Relaxed structures: P4/nmm CaHBr(001) on I-4 Cu2ZnSnS4(100)

4 cells of CaHBr(001) on 1 of Cu2ZnSnS4(100), with [110] along [010]; the film is strained by −0.7% and −0.9% in the plane and +1.1% along its normal. The learned potential PET-MAD placed the film on the substrate, for up to three pairs of terminations. DFT then relaxed up to 6 Å on each side of the interface, with the rest of the substrate held and the rest of the film rigid, and the same atoms of each slab alone.

The interface (24 Br, 24 Ca, 18 Cu, 24 H, 36 S, 9 Sn and 9 Zn atoms), relaxed in r2SCAN+rVV10:
144
Lattice="5.3958 0 0 0 10.7689 0 0 0 61.44" pbc="T T F"
S 3.938 6.584 6.724
S 1.429 9.623 6.659
Sn 2.661 8.156 7.973
Zn 5.148 5.97 8.424
Cu 0.255 10.191 8.366
Cu 2.686 2.675 9.191
S 1.24 1.166 9.517
S 4.138 4.163 9.569
S 4.058 9.38 9.648
S 1.423 6.748 9.667
Cu 2.729 5.372 10.944
Cu 0.019 8.05 10.928
Zn 2.709 10.719 10.942
Sn 0.029 2.676 11.033
S 4.102 6.687 12.244
S 1.262 9.462 12.282
S 3.975 1.28 12.407
S 1.463 4.11 12.378
Cu 0 0 13.67
Cu 2.698 2.692 13.67
Zn 0 5.385 13.67
Sn 2.698 8.077 13.67
S 1.393 1.3 14.941
S 3.968 4.085 14.975
S 1.305 6.684 15.098
S 4.125 9.469 15.063
Zn 2.698 0 16.368
Sn 0 2.692 16.368
Cu 2.698 5.385 16.368
Cu 0 8.077 16.368
S 4.091 6.684 17.639
S 1.27 9.469 17.673
S 4.003 1.3 17.796
S 1.428 4.085 17.761
Cu 0 0 19.066
Cu 2.698 2.692 19.066
Zn 0 5.385 19.066
Sn 2.698 8.077 19.066
S 1.393 1.3 20.337
S 3.968 4.085 20.371
S 1.305 6.684 20.494
S 4.125 9.469 20.459
Zn 2.698 0 21.764
Sn 0 2.692 21.764
Cu 2.698 5.385 21.764
Cu 0 8.077 21.764
S 4.091 6.684 23.034
S 1.27 9.469 23.069
S 4.003 1.3 23.191
S 1.428 4.085 23.157
Cu 0 0 24.462
Cu 2.698 2.692 24.462
Zn 0 5.385 24.462
Sn 2.698 8.077 24.462
S 1.429 1.277 25.727
S 3.93 4.109 25.75
S 4.146 9.463 25.843
S 1.291 6.68 25.883
Sn 5.357 2.664 27.079
Cu 2.632 5.336 27.177
Cu 5.369 8.048 27.188
Zn 2.725 10.738 27.186
S 3.955 6.739 28.412
S 1.373 9.361 28.427
S 4.165 1.186 28.635
S 1.246 4.131 28.564
Cu 2.712 2.678 29.024
Zn 0.205 5.938 29.65
Cu 5.205 10.205 29.673
Sn 2.743 8.146 30.11
S 1.462 6.555 31.313
S 3.987 9.658 31.361
Br 4.046 1.406 33.645
Br 1.339 3.975 33.629
Br 4.053 6.668 33.677
Br 1.333 9.451 33.694
Ca 4.04 9.421 34.93
Ca 1.344 1.344 35.018
Ca 4.042 4.021 35.026
Ca 1.345 6.711 34.953
H 2.69 2.683 36.298
H 5.393 2.683 36.3
H 0.008 5.371 36.278
H 2.681 5.371 36.277
H 2.696 8.064 36.251
H 5.387 8.064 36.254
H 2.705 10.762 36.271
H 5.377 10.761 36.272
Ca 4.042 6.728 37.55
Ca 1.343 9.406 37.54
Ca 4.042 1.327 37.58
Ca 1.344 4.033 37.587
Br 1.344 1.335 38.89
Br 4.042 4.027 38.89
Br 1.344 6.72 38.89
Br 4.042 9.412 38.89
Br 4.046 1.334 41.588
Br 1.348 4.026 41.588
Br 4.046 6.719 41.588
Br 1.348 9.411 41.588
Ca 1.347 1.333 42.918
Ca 4.045 4.026 42.918
Ca 1.347 6.718 42.918
Ca 4.045 9.41 42.918
H 2.693 2.681 44.222
H 5.393 2.677 44.222
H 2.695 5.369 44.222
H 5.391 5.373 44.222
H 2.693 8.066 44.222
H 5.393 8.062 44.222
H 2.695 10.754 44.222
H 5.391 10.758 44.222
Ca 4.042 1.335 45.525
Ca 1.344 4.027 45.525
Ca 4.042 6.72 45.525
Ca 1.344 9.412 45.525
Br 1.344 1.335 46.855
Br 4.042 4.027 46.855
Br 1.344 6.72 46.855
Br 4.042 9.412 46.855
Br 4.046 1.334 49.552
Br 1.348 4.026 49.552
Br 4.046 6.719 49.552
Br 1.348 9.411 49.552
Ca 1.341 1.335 50.869
Ca 4.039 4.027 50.869
Ca 1.341 6.72 50.869
Ca 4.039 9.412 50.869
H 2.694 2.683 52.171
H 5.388 2.679 52.172
H 2.69 5.371 52.172
H 5.392 5.375 52.171
H 2.694 8.067 52.171
H 5.388 8.063 52.172
H 2.69 10.755 52.172
H 5.392 10.759 52.171
Ca 4.042 1.338 53.466
Ca 1.344 4.03 53.466
Ca 4.042 6.723 53.466
Ca 1.344 9.415 53.466
Br 1.345 1.339 54.836
Br 4.043 4.032 54.836
Br 1.345 6.724 54.836
Br 4.043 9.416 54.836

The strained slab of P4/nmm CaHBr(001) alone (24 Br, 24 Ca and 24 H atoms), relaxed in r2SCAN+rVV10:
72
Lattice="5.3958 0 0 0 10.7689 0 0 0 34.56" pbc="T T F"
Br 4.042 1.334 6.664
Br 1.344 4.026 6.664
Br 4.041 6.718 6.666
Br 1.343 9.41 6.667
Ca 1.343 1.335 8.033
Ca 4.041 4.026 8.033
Ca 1.343 6.719 8.032
Ca 4.041 9.411 8.032
H 2.692 2.676 9.329
H 5.392 2.677 9.33
H 2.693 5.369 9.329
H 5.39 5.368 9.329
H 2.693 8.061 9.329
H 5.391 8.062 9.329
H 2.693 10.754 9.329
H 5.391 10.753 9.329
Ca 4.043 1.33 10.631
Ca 1.345 4.024 10.632
Ca 4.043 6.716 10.63
Ca 1.345 9.407 10.63
Br 1.347 1.329 11.95
Br 4.045 4.021 11.95
Br 1.347 6.713 11.95
Br 4.045 9.406 11.95
Br 4.05 1.328 14.648
Br 1.352 4.02 14.648
Br 4.05 6.713 14.648
Br 1.352 9.405 14.648
Ca 1.351 1.327 15.978
Ca 4.049 4.02 15.978
Ca 1.351 6.712 15.978
Ca 4.049 9.404 15.978
H 0.001 2.671 17.282
H 2.697 2.675 17.282
H 2.699 5.363 17.282
H 5.395 5.367 17.282
H 0.001 8.056 17.282
H 2.697 8.06 17.282
H 2.699 10.748 17.282
H 5.395 10.752 17.282
Ca 4.045 1.329 18.585
Ca 1.348 4.021 18.585
Ca 4.045 6.714 18.585
Ca 1.348 9.406 18.585
Br 1.347 1.329 19.915
Br 4.045 4.021 19.915
Br 1.347 6.713 19.915
Br 4.045 9.406 19.915
Br 4.05 1.328 22.612
Br 1.352 4.02 22.612
Br 4.05 6.713 22.612
Br 1.352 9.405 22.612
Ca 1.345 1.329 23.928
Ca 4.043 4.021 23.928
Ca 1.345 6.713 23.928
Ca 4.043 9.406 23.928
H 2.697 2.676 25.231
H 5.391 2.673 25.232
H 0 5.369 25.231
H 2.693 5.365 25.232
H 2.697 8.061 25.231
H 5.391 8.057 25.232
H 2.693 10.749 25.232
H 0 10.753 25.231
Ca 4.046 1.332 26.526
Ca 1.348 4.024 26.526
Ca 4.046 6.717 26.526
Ca 1.348 9.409 26.526
Br 1.349 1.333 27.896
Br 4.046 4.025 27.896
Br 1.349 6.718 27.896
Br 4.046 9.41 27.896

The interface (24 Br, 24 Ca, 18 Cu, 24 H, 36 S, 9 Sn and 9 Zn atoms), relaxed in r2SCAN+rVV10:
144
Lattice="5.3958 0 0 0 10.7689 0 0 0 60.48" pbc="T T F"
S 1.843 4.797 6.557
S 3.369 6.274 6.661
Sn 2.123 8.341 7.772
Zn 5.387 5.524 7.947
Cu 2.264 3.329 8.147
Cu 0.347 10.395 8.537
S 1.499 1.409 9.08
S 4.068 4.079 9.232
S 4.008 9.297 9.245
S 1.252 6.74 9.456
Zn 2.773 10.751 10.543
Sn 0.036 2.68 10.635
Cu 2.706 5.37 10.55
Cu 5.345 8.118 10.698
S 4.066 6.667 11.902
S 1.294 9.521 11.912
S 4.011 1.289 12.028
S 1.458 4.083 12.011
Cu 0 0 13.308
Cu 2.698 2.692 13.308
Zn 0 5.385 13.308
Sn 2.698 8.077 13.308
S 1.393 1.3 14.578
S 3.968 4.085 14.613
S 1.305 6.684 14.735
S 4.125 9.469 14.7
Zn 2.698 0 16.005
Sn 0 2.692 16.005
Cu 2.698 5.385 16.005
Cu 0 8.077 16.005
S 4.091 6.684 17.276
S 1.27 9.469 17.311
S 4.003 1.3 17.433
S 1.428 4.085 17.398
Cu 0 0 18.703
Cu 2.698 2.692 18.703
Zn 0 5.385 18.703
Sn 2.698 8.077 18.703
S 1.393 1.3 19.974
S 3.968 4.085 20.008
S 1.305 6.684 20.131
S 4.125 9.469 20.096
Zn 2.698 0 21.401
Sn 0 2.692 21.401
Cu 2.698 5.385 21.401
Cu 0 8.077 21.401
S 4.091 6.684 22.672
S 1.27 9.469 22.706
S 4.003 1.3 22.829
S 1.428 4.085 22.794
Cu 0 0 24.099
Cu 2.698 2.692 24.099
Zn 0 5.385 24.099
Sn 2.698 8.077 24.099
S 1.39 1.284 25.367
S 3.939 4.083 25.392
S 1.323 6.682 25.503
S 4.103 9.522 25.488
Cu 0.077 8.176 26.722
Sn 5.344 2.654 26.751
Cu 2.7 5.412 26.823
Zn 2.611 10.74 26.843
S 4.186 6.757 27.904
S 1.35 4.059 28.108
S 1.419 9.306 28.181
S 3.91 1.359 28.317
Cu 5.117 10.416 28.931
Cu 3.091 3.226 29.216
Zn 0.081 5.548 29.369
Sn 3.357 8.385 29.608
S 2.051 6.284 30.608
S 3.593 4.768 30.661
Br 4.15 1.495 32.779
Br 1.494 9.618 32.767
Br 1.358 4.115 33.001
Br 4.272 7.021 32.991
Ca 1.462 1.497 34.227
Ca 4.133 4.198 34.18
Ca 1.509 6.927 34.186
Ca 4.189 9.642 34.235
H 0.133 0.182 35.5
H 2.825 0.183 35.496
H 0.087 2.845 35.503
H 2.822 2.851 35.491
H 0.124 5.571 35.483
H 2.827 5.57 35.47
H 0.17 8.29 35.499
H 2.83 8.283 35.49
Ca 4.17 1.536 36.815
Ca 1.464 4.221 36.758
Ca 4.188 6.915 36.764
Ca 1.485 9.602 36.818
Br 1.478 1.53 38.106
Br 4.176 4.222 38.106
Br 1.478 6.915 38.106
Br 4.176 9.607 38.106
Br 4.18 1.529 40.804
Br 1.482 4.221 40.804
Br 4.18 6.914 40.804
Br 1.482 9.606 40.804
Ca 1.481 1.528 42.134
Ca 4.179 4.221 42.134
Ca 1.481 6.913 42.134
Ca 4.179 9.605 42.134
H 0.13 0.184 43.438
H 2.83 0.18 43.438
H 0.132 2.872 43.438
H 2.828 2.876 43.438
H 0.13 5.569 43.438
H 2.83 5.564 43.438
H 0.132 8.257 43.438
H 2.828 8.261 43.438
Ca 4.176 1.53 44.741
Ca 1.478 4.223 44.741
Ca 4.176 6.915 44.741
Ca 1.478 9.607 44.741
Br 1.478 1.53 46.071
Br 4.176 4.222 46.071
Br 1.478 6.915 46.071
Br 4.176 9.607 46.071
Br 4.18 1.529 48.768
Br 1.482 4.221 48.768
Br 4.18 6.914 48.768
Br 1.482 9.606 48.768
Ca 1.475 1.53 50.084
Ca 4.173 4.222 50.084
Ca 1.475 6.915 50.084
Ca 4.173 9.607 50.084
H 0.13 0.185 51.387
H 2.824 0.182 51.388
H 0.126 2.874 51.388
H 2.828 2.877 51.387
H 0.13 5.57 51.387
H 2.824 5.566 51.388
H 0.126 8.258 51.388
H 2.828 8.262 51.387
Ca 4.177 1.533 52.682
Ca 1.479 4.225 52.682
Ca 4.177 6.918 52.682
Ca 1.479 9.61 52.682
Br 1.479 1.534 54.052
Br 4.177 4.227 54.052
Br 1.479 6.919 54.052
Br 4.177 9.611 54.052
